Relaxed surfaces of Mo3Se3I (R-3)

Miller indices refer to the conventional cell with roughly a = 9.9 Å, c = 10.7 Å. A slab's termination, or an adsorbate's site, needn't be the most stable one. Unless it was free, the lattice is the bulk crystal's, which may come from another functional.

A (10-11) slab (4 I, 12 Mo and 12 Se atoms), relaxed in RPBE with the first 19 atoms held:
28
Lattice="7.0372 0 0 -0.6013 7.0115 0 0 0 26.7411" pbc="T T F"
Se 3.974 2.004 5.992
I 0.534 0.611 6.407
Mo 1.845 3.037 6.886
Se 3.07 5.273 7.1
Se -0.34 4.065 7.719
Mo 2.888 0.827 8.021
Mo 4.079 3.172 8.291
Mo 0.551 1.904 8.951
Mo 1.787 4.268 9.211
Se 4.981 1.039 9.514
Se 0.964 6.809 10.058
Mo 2.79 2.024 10.445
I 4.108 4.494 10.777
Se 0.578 3.157 11.213
Se 3.453 1.235 13.028
I 6.359 6.909 13.464
Mo 1.241 2.367 13.796
Se 2.466 4.594 14.183
Se 6.087 3.352 14.728
Mo 2.244 0.123 15.031
Mo 3.481 2.487 15.291
Mo -0.048 1.218 15.951
Mo 1.144 3.561 16.222
Se 4.373 0.327 16.522
Se 0.357 6.13 17.14
Mo 2.187 1.352 17.356
I 3.499 3.777 17.834
Se 0.058 2.382 18.252

A (10-11) slab with H added as an adsorbate (1 H, 4 I, 12 Mo and 12 Se atoms), relaxed in RPBE with the first 19 atoms held:
29
Lattice="7.0372 0 0 -0.6013 7.0115 0 0 0 26.7411" pbc="T T F"
Se 3.974 2.004 5.992
I 0.534 0.611 6.407
Mo 1.845 3.037 6.886
Se 3.07 5.273 7.1
Se -0.34 4.065 7.719
Mo 2.888 0.827 8.021
Mo 4.079 3.172 8.291
Mo 0.551 1.904 8.951
Mo 1.787 4.268 9.211
Se 4.981 1.039 9.514
Se 0.964 6.809 10.058
Mo 2.79 2.024 10.445
I 4.108 4.494 10.777
Se 0.578 3.157 11.213
Se 3.453 1.235 13.028
I 6.359 6.909 13.464
Mo 1.241 2.367 13.796
Se 2.466 4.594 14.183
Se 6.087 3.352 14.728
Mo 2.237 0.118 15.01
Mo 3.505 2.485 15.266
Mo -0.049 1.202 15.917
Mo 1.171 3.568 16.191
Se 4.384 0.262 16.455
Se 0.358 6.131 17.124
Mo 2.22 1.347 17.304
H 6.061 1.584 17.744
I 3.521 3.783 17.824
Se 0.163 2.478 18.349

A (10-11) slab with H added as an adsorbate (1 H, 4 I, 12 Mo and 12 Se atoms), relaxed in RPBE with the first 19 atoms held:
29
Lattice="7.0372 0 0 -0.6013 7.0115 0 0 0 26.7411" pbc="T T F"
Se 3.974 2.004 5.992
I 0.534 0.611 6.407
Mo 1.845 3.037 6.886
Se 3.07 5.273 7.1
Se -0.34 4.065 7.719
Mo 2.888 0.827 8.021
Mo 4.079 3.172 8.291
Mo 0.551 1.904 8.951
Mo 1.787 4.268 9.211
Se 4.981 1.039 9.514
Se 0.964 6.809 10.058
Mo 2.79 2.024 10.445
I 4.108 4.494 10.777
Se 0.578 3.157 11.213
Se 3.453 1.235 13.028
I 6.359 6.909 13.464
Mo 1.241 2.367 13.796
Se 2.466 4.594 14.183
Se 6.087 3.352 14.728
Mo 2.22 0.094 15.026
Mo 3.484 2.495 15.298
Mo -0.019 1.226 15.95
Mo 1.162 3.568 16.222
Se 4.412 0.258 16.314
Se 0.361 6.127 17.163
Mo 2.165 1.364 17.37
H 3.9 0.418 17.84
I 3.503 3.759 17.857
Se 0.041 2.388 18.245

A (10-11) slab with N added as an adsorbate (4 I, 12 Mo, 1 N and 12 Se atoms), relaxed in RPBE with the first 19 atoms held:
29
Lattice="7.0372 0 0 -0.6013 7.0115 0 0 0 26.7411" pbc="T T F"
Se 3.974 2.004 5.992
I 0.534 0.611 6.407
Mo 1.845 3.037 6.886
Se 3.07 5.273 7.1
Se -0.34 4.065 7.719
Mo 2.888 0.827 8.021
Mo 4.079 3.172 8.291
Mo 0.551 1.904 8.951
Mo 1.787 4.268 9.211
Se 4.981 1.039 9.514
Se 0.964 6.809 10.058
Mo 2.79 2.024 10.445
I 4.108 4.494 10.777
Se 0.578 3.157 11.213
Se 3.453 1.235 13.028
I 6.359 6.909 13.464
Mo 1.241 2.367 13.796
Se 2.466 4.594 14.183
Se 6.087 3.352 14.728
Mo 2.24 0.111 15.032
Mo 3.451 2.479 15.324
Mo -0.047 1.232 15.963
Mo 1.162 3.58 16.228
Se 4.383 0.28 16.494
Se 0.362 6.102 17.142
Mo 2.245 1.282 17.396
N 0.323 2.364 17.602
I 3.504 3.744 17.882
Se 0.501 1.888 19.388

A (10-11) slab with N added as an adsorbate (4 I, 12 Mo, 1 N and 12 Se atoms), relaxed in RPBE with the first 19 atoms held:
29
Lattice="7.0372 0 0 -0.6013 7.0115 0 0 0 26.7411" pbc="T T F"
Se 3.974 2.004 5.992
I 0.534 0.611 6.407
Mo 1.845 3.037 6.886
Se 3.07 5.273 7.1
Se -0.34 4.065 7.719
Mo 2.888 0.827 8.021
Mo 4.079 3.172 8.291
Mo 0.551 1.904 8.951
Mo 1.787 4.268 9.211
Se 4.981 1.039 9.514
Se 0.964 6.809 10.058
Mo 2.79 2.024 10.445
I 4.108 4.494 10.777
Se 0.578 3.157 11.213
Se 3.453 1.235 13.028
I 6.359 6.909 13.464
Mo 1.241 2.367 13.796
Se 2.466 4.594 14.183
Se 6.087 3.352 14.728
Mo 2.244 0.143 15.016
Mo 3.427 2.463 15.312
Mo -0.05 1.248 15.939
Mo 1.178 3.533 16.214
Se 4.375 0.342 16.495
Se 0.302 6.095 17.029
I 3.478 3.676 17.901
Mo 2.362 1.022 17.973
Se 0.133 2.347 18.239
N 2.707 0.302 19.444

A (10-11) slab with OH added as an adsorbate (1 H, 4 I, 12 Mo, 1 O and 12 Se atoms), relaxed in RPBE with the first 19 atoms held:
30
Lattice="7.0372 0 0 -0.6013 7.0115 0 0 0 26.7411" pbc="T T F"
Se 3.974 2.004 5.992
I 0.534 0.611 6.407
Mo 1.845 3.037 6.886
Se 3.07 5.273 7.1
Se -0.34 4.065 7.719
Mo 2.888 0.827 8.021
Mo 4.079 3.172 8.291
Mo 0.551 1.904 8.951
Mo 1.787 4.268 9.211
Se 4.981 1.039 9.514
Se 0.964 6.809 10.058
Mo 2.79 2.024 10.445
I 4.108 4.494 10.777
Se 0.578 3.157 11.213
Se 3.453 1.235 13.028
I 6.359 6.909 13.464
Mo 1.241 2.367 13.796
Se 2.466 4.594 14.183
Se 6.087 3.352 14.728
Mo 2.233 0.134 15.013
Mo 3.444 2.484 15.306
Mo -0.101 1.216 15.951
Mo 1.179 3.555 16.19
Se 4.354 0.395 16.543
Se 0.295 6.045 16.969
Mo 2.106 1.202 17.516
I 3.487 3.748 17.883
Se 0.031 2.532 18.18
O 2.31 0.468 19.343
H 2.474 1.132 20.036
